Relaxed surfaces of RbPrCdS3 (Cmcm)

Miller indices refer to the conventional cell with roughly a = 4.2 Å, b = 14.4 Å, c = 10.9 Å. A slab's termination, or an adsorbate's site, needn't be the most stable one. Unless it was free, the lattice is the bulk crystal's, which may come from another functional.

A (010) slab (4 Cd, 4 Pr, 4 Rb and 12 S atoms), relaxed in r2SCAN+rVV10:
24
Lattice="4.2384 0 0 0 11.0686 0 0 0 30.1735" pbc="T T F"
Rb 0 8.301 8.402
S 0 0.411 9.637
S 0 5.123 9.637
Cd 0 2.767 10.423
S 2.119 8.301 10.703
Pr 2.119 0.02 11.544
Pr 2.119 5.514 11.544
S 2.119 2.767 12.135
Cd 0 8.301 12.24
S 0 6.139 13.423
S 0 10.464 13.423
Rb 0 2.767 14.795
Rb 2.119 8.301 15.378
S 2.119 0.605 16.751
S 2.119 4.93 16.751
Cd 2.119 2.767 17.933
S 0 8.301 18.039
Pr 0 5.555 18.63
Pr 0 11.048 18.63
S 0 2.767 19.47
Cd 2.119 8.301 19.75
S 2.119 5.945 20.536
S 2.119 10.658 20.536
Rb 2.119 2.767 21.771

A (010) slab (4 Cd, 4 Pr, 4 Rb and 12 S atoms), relaxed in r2SCAN+rVV10:
24
Lattice="4.2384 0 0 0 11.0686 0 0 0 30.6633" pbc="T T F"
Rb 0 2.767 8.312
S 2.119 0.716 9.84
S 2.119 4.819 9.84
S 0 8.301 10.743
Cd 2.119 2.767 11.276
Pr 0 5.584 11.68
Pr 0 11.019 11.68
Cd 2.119 8.301 12.196
S 0 2.767 12.692
S 2.119 6.16 13.507
S 2.119 10.443 13.507
Rb 2.119 2.767 15.268
Rb 0 8.301 15.395
S 0 0.626 17.156
S 0 4.909 17.156
S 2.119 8.301 17.971
Cd 0 2.767 18.467
Pr 2.119 0.05 18.983
Pr 2.119 5.484 18.983
Cd 0 8.301 19.387
S 2.119 2.767 19.921
S 0 6.25 20.823
S 0 10.353 20.823
Rb 2.119 8.301 22.352

A (130) slab (8 Cd, 8 Pr, 8 Rb and 24 S atoms), relaxed in r2SCAN+rVV10:
48
Lattice="9.6496 0 0 0 11.0686 0 0 0 27.8854" pbc="T T F"
Cd 5.972 2.767 8.277
Rb 0.026 2.767 8.519
S 3.412 2.767 8.615
S 6.836 0.574 8.679
S 6.836 4.96 8.679
Pr 4.218 5.544 9.417
Pr 4.218 11.059 9.417
S 1.366 6.052 9.526
Rb 8.087 8.301 9.501
S 1.366 10.551 9.526
S 4.708 8.301 9.658
Cd 2.191 8.301 10.181
Cd 3.098 2.767 11.161
S 0.598 2.767 11.79
Rb 6.939 2.767 11.763
S 4.087 0.65 12.079
S 4.087 4.884 12.079
Pr 1.234 5.557 12.335
Pr 1.234 11.046 12.335
S 8.111 6.135 12.718
S 8.111 10.468 12.718
S 1.913 8.301 12.861
Rb 5.293 8.301 12.977
Cd 9.038 8.301 13.491
Cd 0.363 2.767 14.394
Rb 4.109 2.767 14.908
S 7.489 2.767 15.024
S 1.291 0.601 15.168
S 1.291 4.933 15.168
Pr 8.168 0.022 15.551
Pr 8.168 5.512 15.551
S 5.315 6.184 15.806
S 5.315 10.419 15.806
Rb 2.463 8.301 16.122
S 8.804 8.301 16.095
Cd 6.303 8.301 16.725
Cd 7.211 2.767 17.705
S 4.694 2.767 18.227
S 8.036 0.518 18.359
Rb 1.315 2.767 18.385
S 8.036 5.016 18.359
Pr 5.184 0.01 18.469
Pr 5.184 5.524 18.469
S 2.566 6.108 19.207
S 2.566 10.495 19.207
S 5.99 8.301 19.27
Rb 9.376 8.301 19.367
Cd 3.43 8.301 19.608

A (011) slab (6 Cd, 6 Pr, 6 Rb and 18 S atoms), relaxed in r2SCAN+rVV10:
36
Lattice="4.2384 0 0 0 18.2565 0 0 0 29.8105" pbc="T T F"
Cd 0 0.229 8.065
S 2.119 1.384 8.626
S 0 16.145 8.851
S 2.119 6.218 9.867
Pr 2.119 17.212 10.4
Rb 0 3.365 10.481
Pr 0 8.144 10.54
S 2.119 9.926 10.686
Rb 0 12.47 10.911
S 0 0.112 12.038
S 2.119 14.836 12.13
Cd 2.119 5.988 12.312
Cd 0 16.078 12.989
S 0 7.228 13.234
S 2.119 3.712 13.318
S 0 12.087 14.337
Rb 2.119 0.427 14.88
Pr 0 4.835 14.905
Rb 2.119 9.243 14.931
Pr 2.119 13.963 14.905
S 0 15.84 15.473
S 2.119 5.958 16.492
S 0 2.442 16.576
Cd 0 11.849 16.822
Cd 2.119 3.682 17.499
S 2.119 13.091 17.681
S 0 9.558 17.773
Rb 0 15.456 18.9
S 2.119 18 19.125
Pr 0 1.526 19.27
Rb 0 6.305 19.33
Pr 2.119 10.714 19.41
S 2.119 3.452 19.943
S 0 11.781 20.959
S 2.119 8.286 21.185
Cd 0 9.441 21.746

A (041) slab (6 Cd, 6 Pr, 6 Rb and 18 S atoms), relaxed in r2SCAN+rVV10 with the first 18 atoms held:
36
Lattice="4.2384 0 0 2.1192 23.2971 0 0 0 29.1775" pbc="T T F"
Rb 2.119 18.764 12.373
S 2.119 10.956 13.187
S 4.238 1.608 13.34
Pr 4.238 4.524 13.351
S 4.238 7.44 13.362
S 4.238 21.389 13.515
Rb 4.238 13.581 14.33
Cd 2.119 2.076 14.767
S 4.238 17.324 14.848
Pr 2.119 22.562 15.076
S 2.119 4.503 15.303
Cd 4.238 19.751 15.384
Rb 2.119 8.246 15.821
S 2.119 0.438 16.636
S 2.119 14.388 16.789
Pr 2.119 17.303 16.8
S 2.119 20.219 16.811
S 4.238 10.872 16.964
S 2.119 15.25 8.045
Cd 2.119 17.585 8.759
Rb 4.238 6.141 9.205
S 4.238 12.207 9.934
Pr 4.238 15.14 9.897
S 4.238 18.204 9.882
S 2.119 8.57 10.056
Cd 2.119 12.694 11.311
S 2.119 4.621 11.411
Pr 4.238 9.936 11.554
S 2.119 15.094 11.945
Cd 2.119 7.055 12.003
Rb 4.238 2.815 17.463
Cd 4.238 14.769 18.186
Pr 2.119 12.028 18.261
S 4.238 17.143 18.847
S 4.238 13.102 20.059
Rb 2.119 15.604 20.907

A (010) slab (8 Cd, 8 Pr, 8 Rb and 24 S atoms), relaxed in r2SCAN+rVV10:
48
Lattice="8.4767 0 0 0 11.0686 0 0 0 30.6633" pbc="T T F"
Rb 0.065 2.767 8.246
Rb 6.4 8.301 8.522
S 6.415 0.557 9.823
S 6.415 4.977 9.823
S 2.067 0.599 9.877
S 2.067 4.936 9.877
S 4.248 8.301 10.804
S 8.468 8.301 10.874
Cd 6.309 2.767 10.992
Cd 2.167 2.767 11.068
Pr 4.23 5.54 11.668
Pr 4.23 11.063 11.668
Pr 0.007 5.544 11.783
Pr 0.007 11.059 11.783
Cd 2.138 8.301 12.289
Cd 6.337 8.301 12.366
S 4.268 2.767 12.568
S 8.445 2.767 12.559
S 6.316 6.137 13.583
S 2.16 6.164 13.569
S 2.16 10.439 13.569
S 6.316 10.466 13.583
Rb 2.126 2.767 15.164
Rb 6.35 2.767 15.175
Rb 0.008 8.301 15.489
Rb 4.231 8.301 15.499
S 0.041 0.602 17.08
S 4.197 0.63 17.094
S 0.041 4.932 17.08
S 4.197 4.905 17.094
S 2.089 8.301 18.095
S 6.39 8.301 18.104
Cd 0.02 2.767 18.297
Cd 4.219 2.767 18.375
Pr 6.35 0.009 18.881
Pr 6.35 5.525 18.881
Pr 2.128 0.005 18.996
Pr 2.128 5.529 18.996
Cd 4.19 8.301 19.595
Cd 0.049 8.301 19.672
S 6.367 2.767 19.789
S 2.11 2.767 19.859
S 4.29 6.133 20.787
S 8.42 6.092 20.84
S 4.29 10.47 20.787
S 8.42 10.511 20.84
Rb 8.435 2.767 22.142
Rb 6.292 8.301 22.417
